Relaxed structures from a DFT study of randomly placed Zr vacancies in Al3Zr (I4/mmm); D023 structure, 12.0 per 100 lattice sites, or 48% of the Zr sites

They can include metastable forms, forms that only their symmetry keeps from distorting, and reference structures, such as a clean host or a free molecule. Many lattices were held, and may come from another functional. Learned potentials proposed many of the starting structures, and made any amorphous part.

A periodic cell (156 Al and 27 Zr atoms), relaxed in PBEsol with the lattice free:
183
Lattice="-7.9688 -11.9735 -0.001 11.9507 -7.9807 0.0258 0.0272 -0.0157 16.299" pbc="T T T"
Al -0.023 -9.868 0.014
Zr 3.965 -15.96 1.912
Zr 7.976 -12.054 1.946
Zr -3.981 -12 1.907
Zr -0.021 -3.95 1.89
Al 1.925 -18.085 2.038
Zr -0.02 -15.92 1.953
Zr -0.027 -12.016 1.961
Zr 4.022 -11.945 1.97
Al 9.893 -9.865 2.038
Al -1.976 -9.837 2.02
Zr 4.008 -7.988 1.961
Al -1.937 -6.153 1.975
Al 1.892 -6.062 2.031
Al 6.073 -6.067 2.038
Zr 3.971 -4.016 1.957
Al 6.061 -14.078 2.087
Al -2.028 -13.987 2.112
Al 2.007 -13.958 2.107
Al -5.989 -9.996 2.074
Al 1.906 -9.882 2.083
Al 6.113 -9.908 2.104
Al 1.903 -1.926 2.058
Al -0.044 -2.005 4.049
Al 3.938 -17.92 4.09
Al 1.987 -15.961 4.138
Al 5.977 -15.942 4.102
Al -4.031 -13.99 4.144
Al 3.966 -13.973 4.139
Al 5.984 -12.051 4.112
Al -6.002 -11.992 4.085
Al -2.019 -11.965 4.128
Al -3.99 -10.005 4.085
Al -0.012 -9.975 4.086
Al -1.976 -7.982 4.099
Al 2 -7.994 4.135
Al 6.025 -7.957 4.09
Al 9.914 -7.992 4.116
Al -3.943 -6.013 4.087
Al 3.939 -5.977 4.126
Al 7.988 -5.953 4.136
Al -0.032 -5.947 4.084
Al -2.002 -4.029 4.084
Al 1.985 -4.013 4.115
Al 0.015 -13.977 4.187
Al 2.016 -11.948 4.181
Al 4.032 -9.986 4.182
Al 7.942 -10.043 4.151
Al 5.957 -4.013 4.16
Al -4.028 -12.085 6.14
Al 0.022 -11.899 6.15
Al 0.099 -8.117 6.135
Al 4.102 -7.968 6.113
Al 7.81 -7.966 6.117
Al 0.068 -3.886 6.149
Al 0.064 -0.134 6.086
Al -0.072 -15.986 6.164
Al 4.06 -15.852 6.189
Al 7.793 -12.053 6.212
Al 4.189 -12.017 6.209
Zr -6.001 -9.968 6.219
Al -4.1 -7.848 6.151
Al 4.009 -4.008 6.177
Zr 2.025 -18.004 6.277
Zr 2.007 -13.925 6.335
Zr 9.872 -9.99 6.271
Zr -2.065 -9.929 6.256
Zr -1.946 -6.003 6.296
Zr 1.949 -6.023 6.286
Al -1.993 -15.938 8.129
Al -3.963 -14.007 8.116
Al 4.241 -9.979 8.063
Al 7.818 -5.982 8.144
Al 4.007 -18.011 8.21
Al 0.005 -13.931 8.224
Al -5.968 -12.148 8.161
Al -2.01 -11.988 8.171
Al 2.085 -11.693 8.194
Al 0.024 -9.972 8.244
Al 7.724 -10.001 8.216
Al 2.099 -8.205 8.213
Al 5.977 -7.958 8.196
Al 0.051 -5.98 8.239
Al 4.146 -5.981 8.177
Al 2.025 -3.85 8.2
Al 0.031 -2.005 8.188
Al 1.996 -15.886 8.29
Al 5.965 -15.833 8.279
Al 7.899 -13.975 8.286
Al -3.96 -9.968 8.263
Al -1.961 -8.063 8.34
Al 9.917 -8.143 8.33
Al -1.998 -3.873 8.327
Al 3.968 -13.896 8.396
Al 5.969 -12.093 8.36
Zr 2.018 -17.987 10.099
Zr -1.975 -13.944 10.143
Zr -5.991 -10.042 10.121
Zr 2.033 -5.981 10.145
Al -0.07 -16.015 10.22
Al 4.027 -15.914 10.245
Al -3.984 -12.014 10.223
Al 0.04 -11.884 10.247
Al 3.959 -11.782 10.209
Al 4.114 -8.014 10.188
Zr -1.88 -5.962 10.188
Al 4.045 -4.008 10.193
Al 7.936 -11.963 10.294
Al 0.088 -8.105 10.267
Al -3.98 -7.964 10.264
Al 7.857 -7.99 10.262
Al 0.099 -3.816 10.293
Al 0.028 -0.215 10.263
Al 3.988 -13.942 12.069
Al 6.001 -11.982 12.129
Al 2.004 -11.939 12.148
Al 7.997 -9.979 12.126
Al 3.979 -18.028 12.223
Al 2.021 -15.973 12.182
Al 5.945 -15.984 12.2
Al -4.004 -13.963 12.167
Al 0.009 -13.954 12.192
Al 7.964 -13.949 12.227
Al -5.95 -12.033 12.209
Al -1.967 -11.923 12.187
Al -3.937 -10.041 12.211
Al 4.026 -9.974 12.173
Al 0.042 -9.938 12.233
Al 2.066 -7.988 12.199
Al 6.077 -7.988 12.248
Al 9.93 -8.021 12.238
Al 4.073 -5.983 12.235
Al 7.991 -5.989 12.221
Al 5.97 -4.013 12.246
Al -1.972 -3.941 12.207
Al -1.92 -8.011 12.255
Al 0.074 -6.001 12.3
Al 2.079 -3.985 12.255
Al 0.032 -2.117 12.395
Al 5.984 -13.97 14.133
Al 1.984 -18.023 14.244
Al -2.058 -13.974 14.174
Al 2.129 -14.043 14.151
Al -5.976 -10.012 14.166
Al -1.972 -9.996 14.202
Al 6.206 -9.99 14.18
Al 9.861 -10.015 14.188
Al 1.914 -9.861 14.239
Al -1.945 -6 14.189
Al 2.011 -6.028 14.215
Al 6.061 -6.038 14.239
Al 2.103 -2.03 14.158
Zr 0.067 -15.945 14.331
Zr 0.068 -11.993 14.324
Zr 3.994 -11.929 14.301
Zr 4.062 -8.058 14.303
Zr -4.003 -8.017 14.262
Zr 11.968 -7.998 14.315
Al -3.984 -14.025 16.135
Al -1.973 -4.036 16.097
Al 1.994 -4.018 16.129
Al 2.08 -16.006 16.219
Al 5.984 -16.003 16.246
Al 4.033 -14.016 16.211
Al -5.956 -12.019 16.234
Al -2.053 -12.004 16.169
Al 6.126 -11.989 16.184
Al -1.89 -7.981 16.225
Al 0.008 -6.017 16.201
Al 3.993 -5.963 16.187
Al 5.929 -3.997 16.184
Al -0.049 -1.995 16.235
Al 3.956 -18.055 16.318
Al 0.023 -13.983 16.263
Al 2.023 -11.948 16.304
Al 4.069 -9.964 16.297
Al 8.068 -10.011 16.26
Al -3.926 -9.942 16.291
Al 1.919 -7.972 16.27
Al 6.181 -8.028 16.256
Al 9.895 -8.022 16.297
Al -3.903 -6.086 16.271
Al 8.014 -6.073 16.31

A periodic cell (156 Al and 27 Zr atoms), relaxed in PBEsol with the lattice free:
183
Lattice="9.9845 2.0034 8.1364 2.0052 13.9854 -8.1384 -9.951 9.9622 8.1107" pbc="T T T"
Al 0.017 16.032 -6.118
Al 1.996 11.975 -4.154
Al 4.006 13.967 -4.209
Al 1.994 15.967 -4.224
Al -0.028 13.945 -4.146
Al -0.005 9.988 -4.04
Al 6.05 14.061 -2.168
Al -2.077 18.005 -2.196
Al 1.928 18.064 -2.186
Al 2.043 9.875 -2.102
Al -2.104 13.998 -2.086
Al 2.004 14.015 -2.127
Zr 0.026 15.967 -2.097
Zr 3.984 16.008 -2.075
Al 2.043 6.129 -1.996
Zr 3.964 12.034 -2.019
Zr 0.044 12.021 -1.921
Al -2.045 19.93 -0.193
Al -3.947 21.885 -0.157
Al 0.036 9.92 -0.09
Al 3.97 9.9 -0.052
Al -2.071 12.025 -0.091
Al -3.965 14.003 -0.062
Al 7.987 14.05 -0.096
Al -2.123 15.98 -0.123
Al 6.017 15.97 -0.085
Al -0.033 17.91 -0.106
Al 1.947 19.92 -0.106
Al -0.016 2.026 0.026
Al 1.875 4.044 0.041
Al 0.037 6.007 -0.026
Al -1.987 7.929 0.038
Al 2.055 7.97 -0.009
Al 5.88 7.969 0.037
Al 2.013 12.032 0.01
Al 5.943 12.018 -0.039
Al 3.972 14.113 0.033
Al 10.066 15.944 0.025
Al 1.962 15.988 -0.002
Al 3.954 17.848 0.031
Al -3.947 18.019 -0.013
Al -5.869 19.969 -0.032
Al 3.983 6.023 0.138
Al -0.037 14.143 0.079
Zr 0.005 19.879 1.831
Zr 0.003 12.008 1.945
Zr 3.989 12.024 1.947
Zr 7.917 11.987 1.943
Zr 7.983 15.933 1.901
Zr 3.961 19.867 1.927
Al 1.926 2.011 2.004
Al 1.978 5.985 1.988
Al 6.03 6.007 2.034
Zr 8.063 8.038 1.965
Zr 0.004 8.082 1.963
Al 2.092 9.936 2.035
Al 5.886 9.895 2.038
Zr -3.942 11.998 1.978
Al 10.061 13.949 2.04
Al 1.975 17.736 2.032
Al -2.053 17.81 1.994
Al -5.911 21.83 1.96
Al -2.012 21.863 1.95
Al -1.971 5.966 2.092
Al -2.056 9.947 2.075
Al -5.801 14.118 2.056
Al 5.892 14.084 2.067
Al -2.01 14.177 2.058
Al 1.989 14.163 2.099
Al 5.96 17.888 2.084
Al -5.846 17.985 2.077
Al 4.002 2.035 3.911
Al -1.982 19.922 3.947
Al -1.909 23.9 3.908
Al -1.994 4.031 3.965
Al 2.019 4.036 3.951
Al 5.989 4.012 3.953
Al -3.985 6.003 4.008
Al 0.052 5.998 3.953
Al 4.002 6.065 3.967
Al 0.005 13.995 4.047
Al -3.976 17.908 4.02
Al -7.923 18.009 4.009
Al 0.021 17.977 4.018
Al 7.976 17.958 4.007
Al -5.952 19.94 3.981
Al 2.004 19.892 4.023
Al 6.045 19.915 3.991
Al 0.012 21.871 3.979
Al -3.943 21.952 3.963
Al 8.011 6.001 4.074
Al -1.979 8.008 4.069
Al 2 8.032 4.061
Al 6.023 8 4.065
Al 10.019 8.013 4.142
Al -3.983 10.001 4.13
Al 0.033 10.024 4.127
Al 3.995 9.998 4.119
Al 7.965 9.988 4.117
Al 1.992 11.943 4.115
Al -5.915 12.049 4.097
Al -1.95 11.967 4.117
Al 5.994 11.967 4.125
Al -7.918 14.008 4.142
Al -3.916 13.991 4.136
Al 3.976 13.999 4.105
Al 8 13.966 4.077
Al -5.948 15.999 4.127
Al -1.969 15.954 4.117
Al 5.971 15.953 4.073
Al 3.984 17.941 4.079
Al 4.024 21.882 4.054
Al 1.991 15.912 4.205
Al 4.086 3.91 5.97
Al 8.006 4.005 6.017
Al -4.001 7.914 5.972
Al 4.097 15.988 6.036
Al -4.092 19.855 6.025
Al -0.035 24.014 5.981
Al -0.031 7.918 6.076
Al 3.989 7.985 6.139
Al 8.112 7.958 6.124
Al -7.96 11.956 6.059
Al -3.919 12.003 6.1
Al 3.991 12.046 6.111
Al 7.981 11.971 6.081
Al 0.003 15.82 6.084
Al -3.977 15.98 6.113
Al 0.042 19.969 6.059
Al 4.173 19.958 6.076
Zr -1.978 21.936 6.15
Zr 2.008 21.951 6.126
Zr 2.049 5.981 6.188
Zr 5.95 6 6.194
Zr -1.937 9.991 6.247
Al 0.042 12.135 6.163
Zr -1.951 17.987 6.165
Zr 2.011 17.997 6.217
Zr 5.98 9.91 6.253
Zr 2.01 9.962 6.302
Zr -5.952 13.962 6.256
Al 4.087 13.993 7.997
Al 2.081 15.874 8.011
Al 6.027 3.96 8.102
Al -1.963 7.968 8.127
Al -7.95 9.889 8.072
Al -3.953 9.967 8.105
Al -1.953 15.826 8.125
Al 0.044 17.941 8.125
Al 4.197 18.008 8.103
Al -1.992 19.954 8.118
Al 8.101 6.027 8.156
Al -5.964 12.001 8.162
Al 2.055 11.989 8.233
Al 5.955 11.955 8.168
Al -1.896 12.077 8.244
Al -3.918 13.997 8.235
Al 0.055 13.968 8.166
Al 2.092 20.061 8.227
Al 0.101 21.993 8.192
Al 2.077 23.901 8.213
Al 4.078 5.961 8.277
Al 1.98 8.042 8.305
Al 6.025 7.952 8.364
Al 4.031 9.948 8.364
Al -0.003 10.022 8.382
Zr -5.939 9.953 9.986
Zr 2.152 14.063 10.133
Zr 2.015 17.931 10.076
Al -0.012 7.968 10.198
Al 4.062 11.909 10.249
Al -3.894 11.998 10.197
Al 0.043 12.063 10.244
Al -0.033 15.862 10.185
Al 0.109 20.05 10.219
Al 4.001 7.964 10.268
Al 0.04 9.942 12.108
Al -1.994 11.97 12.122
Al 4.026 9.959 12.167
Al 2.077 11.966 12.163
Al 0.051 14.022 12.209
Al 2.15 9.902 14.128
Zr 0.04 11.895 14.244

A periodic cell (156 Al and 27 Zr atoms), relaxed in PBEsol with the lattice free:
183
Lattice="-12.006 3.9798 0.0056 -4.0628 -16.1006 0.0412 -0.0217 -0.0392 15.9932" pbc="T T T"
Al -3.996 -1.86 0.024
Al -6.176 -12.116 0.141
Al -11.985 -10.086 0.072
Al -5.995 -0.016 0.113
Al -8.115 -14.232 0.223
Al -4.025 -14.182 0.242
Al -2.029 -0.015 0.243
Al -7.988 1.935 0.187
Al -12.007 2.06 0.243
Al -10.012 -12.148 0.321
Al -14.008 -12.126 0.376
Zr -4.059 -8.052 1.803
Zr -8.026 -7.957 1.809
Zr -12.004 -7.904 1.831
Zr -12.039 -4.076 1.842
Zr -8.001 -4.063 1.772
Zr -4.074 -4.093 1.841
Zr -4.024 -11.925 1.858
Al -6.029 -6.052 1.884
Al -14.045 -6.002 1.948
Al -10.01 -10.013 2.026
Al -6.134 -10.047 1.957
Al -2.072 -6.086 1.983
Al -9.997 -5.998 1.952
Al -10.044 -2.134 2.044
Al -5.962 -2.014 2.029
Zr -12.059 -0.142 1.986
Al -13.992 -9.997 2.103
Al -2.06 -2.023 2.108
Zr -8.092 -0.156 2.095
Al -6.088 -14.066 2.171
Al -10.04 1.939 2.197
Al -6.013 1.922 2.154
Al -10.043 -12.041 3.911
Al -1.991 -0.055 3.949
Al -8.129 -14.093 4.003
Al -4.023 -13.911 3.957
Al -14.05 -12.098 3.969
Al -6.042 -11.956 3.985
Al -4.088 -9.989 4.007
Al -11.98 -9.88 4
Al -8.016 -9.937 4.005
Al -10.002 -7.963 4.011
Al -6.037 -8.022 4.032
Al -14.033 -7.942 4.022
Al -12.033 -6.013 4.044
Al -7.982 -6.034 4.046
Al -6.016 -4.139 4.032
Al -4.003 -2.143 4.035
Al -5.96 -0.087 4.033
Al -2.075 -8.076 4.075
Al -4.062 -6.114 4.057
Al -2.092 -4.202 4.061
Al -10.041 -4.125 4.112
Al -8.019 -2.26 4.089
Al -12.105 -2.216 4.143
Al -12.062 1.897 4.11
Al -8.03 1.999 4.064
Al -10.11 -0.208 4.171
Al -16.014 -12.152 5.883
Al -12.009 -12.119 5.883
Al -8.017 -0.106 5.902
Al -4.041 -0.024 5.906
Zr -6.034 -14.063 6.011
Al -8.142 -12.14 5.981
Al -3.973 -11.919 6.04
Zr -14.013 -10.019 6.036
Al -12.104 -0.172 5.998
Zr -10.023 -10.022 6.121
Al -12.018 -7.825 6.105
Al -3.961 -4.049 6.091
Zr -6.023 -2.157 6.139
Zr -6.116 -10.043 6.197
Al -3.952 -8.247 6.182
Al -8.123 -7.911 6.153
Al -12.093 -4.302 6.202
Al -8.132 -4.194 6.165
Zr -2.135 -6.169 6.324
Zr -5.959 -6.115 6.258
Al -11.995 1.917 7.741
Al -8.001 1.912 7.718
Al -14.031 -12.323 7.84
Al -1.965 -0.13 7.766
Al -10.013 0.01 7.838
Al -4.011 -14.122 7.939
Al -8.169 -14.158 7.958
Al -10.093 -12.269 7.977
Al -12.042 -10.134 7.984
Al -4.058 -2.027 8.044
Al -6.052 0.024 8.037
Al -6.064 -12.068 8.134
Al -14.035 -7.942 8.096
Al -12.02 -2.15 8.106
Al -8.019 -2.063 8.052
Al -8.02 -10.104 8.218
Al -10.058 -7.921 8.186
Al -10.029 -4.216 8.155
Al -6.016 -4.073 8.229
Al -2.077 -4.123 8.185
Al -4.053 -10.103 8.252
Al -6.093 -8.095 8.32
Al -12.057 -6.063 8.343
Al -8.01 -6.045 8.339
Al -2.076 -8.17 8.421
Al -4.104 -6.086 8.482
Zr -5.998 -14.248 9.853
Zr -14.023 -10.256 9.862
Zr -2.011 -1.937 9.877
Al -11.839 3.776 9.885
Al -12.087 -12.444 9.98
Al -8.133 -12.277 10.03
Al -4.018 -12.149 10.046
Zr -10.15 -10.197 9.987
Zr -9.981 -1.966 9.952
Al -4.117 0.021 9.954
Al -11.936 0.099 9.959
Al -8.049 0.195 9.962
Al -12.102 -8.125 10.113
Al -4.191 -8.222 10.236
Al -8.09 -8.146 10.181
Al -12.007 -4.053 10.246
Al -7.831 -3.936 10.209
Al -4.198 -3.874 10.211
Al -4.09 -6.019 11.802
Al -6.029 0.074 11.824
Al -2.201 -8.062 11.916
Al -7.994 -6.068 11.938
Al -2.033 -3.954 11.94
Al -12.025 -1.875 11.941
Al -8.068 -14.216 12.029
Al -4.043 -14.224 12.02
Al -6.078 -12.319 11.998
Al -12.115 -10.318 12.048
Al -8.054 -10.276 12
Al -4.117 -10.215 11.978
Al -14.088 -8.26 12.021
Al -10.094 -8.143 12.035
Al -12.104 -6.239 11.965
Al -9.878 -4.029 11.983
Al -7.924 -1.858 11.999
Al -4.025 -1.864 12.025
Al -1.92 -0.01 11.998
Al -10.04 0.091 11.953
Al -12.046 2.004 12.036
Al -10.098 -12.251 12.071
Al -14.081 -12.194 12.066
Al -6.131 -8.186 12.094
Al -8.023 1.918 12.086
Al -6.007 -3.894 12.35
Al -14.12 -6.143 13.824
Al -10.013 -6.087 13.753
Al -5.978 -6.117 13.776
Al -2.195 -5.995 13.799
Zr -12.096 -4.036 13.821
Al -6.127 -10.176 13.931
Al -9.98 -1.953 13.872
Al -5.947 -1.656 13.908
Al -10.06 -10.179 13.97
Al -2.142 -1.929 14.028
Al -6.182 -14.331 14.12
Zr -4.131 -12.244 14.126
Al -14.009 -10.157 14.078
Zr -12.064 0.027 14.122
Al -6.008 1.717 14.051
Al -9.935 1.867 14.061
Zr -8.09 -12.261 14.153
Zr -16.021 -12.172 14.256
Zr -12.064 -12.231 14.256
Al -8.033 -6.082 15.629
Al -6.009 -3.981 15.578
Al -10.02 -8.082 15.702
Al -6.091 -8.083 15.685
Al -2.163 -8.041 15.729
Al -12.031 -6.133 15.698
Al -4.084 -6.07 15.733
Al -9.96 -4.041 15.715
Al -4.113 -10.018 15.782
Al -8.013 -2.012 15.776
Al -13.99 -8.095 15.867
Al -2.194 -4.038 15.86
Al -12.084 -2.097 15.89
Al -8.111 -10.11 15.951
Al -9.974 -0.105 15.991
